Relaxed point defects in CuInTe2 (I-42d)

Each is one defect in a periodic cell, named by the atoms that it adds and removes. Nearby atoms may have rearranged, and its site needn't be the most stable one. Unless it was free, the lattice is the bulk crystal's, which may come from another functional.

One Te vacancy (Cu16In16Te31), relaxed in HSE06:
63
Lattice="-12.4981 0 0 -12.4981 -12.4981 0 6.2491 6.2491 12.5305" pbc="T T T"
In -15.657 -9.382 0.017
In -9.348 -3.122 0.02
In -21.92 -9.839 0.464
Te -13.902 -7.783 1.535
Te -17.387 -10.936 1.566
Te -20.153 -7.843 1.561
Te -11.092 -4.687 1.566
Te -4.885 -4.687 1.566
Te -13.902 -1.59 1.597
Te -7.655 -1.53 1.572
In -9.422 0.465 2.668
In -9.348 -6.252 3.112
In -15.612 -6.209 3.148
Cu -6.266 -3.107 3.136
In -3.159 0.008 3.116
Cu -18.718 -9.308 3.161
Cu -12.393 -3.073 3.165
Cu -12.853 -9.025 3.473
Te -10.799 -1.48 4.467
Te -17.138 -7.958 4.733
Te -10.909 -7.965 4.729
Te -14.013 -4.474 4.684
Te -7.824 -4.505 4.696
Te -4.686 -1.734 4.696
Te -7.798 1.768 4.662
Te -1.609 1.686 4.754
Cu -9.388 -2.992 6.163
In -12.426 -0.039 6.23
In -6.276 0.009 6.228
In -12.499 -6.223 6.281
In -6.242 -6.227 6.263
Cu -15.601 -3.118 6.261
Cu -9.341 3.1 6.273
Cu -3.152 3.09 6.34
Te -14.215 -7.816 7.838
Te -7.966 -7.806 7.825
Te -16.998 -4.676 7.829
Te -10.768 -4.601 7.775
Te -7.951 -1.565 7.843
Te -1.702 -1.56 7.821
Te -10.749 1.551 7.834
Te -4.519 1.477 7.888
Cu -9.401 -6.214 9.323
Cu -15.59 -6.224 9.39
In -12.526 -3.134 9.435
In -6.177 -3.086 9.434
Cu -9.352 -0.007 9.403
In -6.25 3.098 9.382
In 0.007 3.102 9.4
Cu -3.139 -0.133 9.5
Te -7.858 -4.81 10.909
Te -4.66 4.841 10.935
Te 1.609 4.833 10.93
Te -14.047 -4.893 11.001
Te -10.935 -1.39 10.967
Te -7.764 1.349 10.979
Te -1.575 1.38 10.967
Te -4.55 -1.645 11.196
Cu 5.894 5.901 12.19
Cu -6.144 -0.052 12.498
Cu -0.017 -0.017 12.528
In -9.363 3.084 12.515
Cu 0.029 6.184 12.502
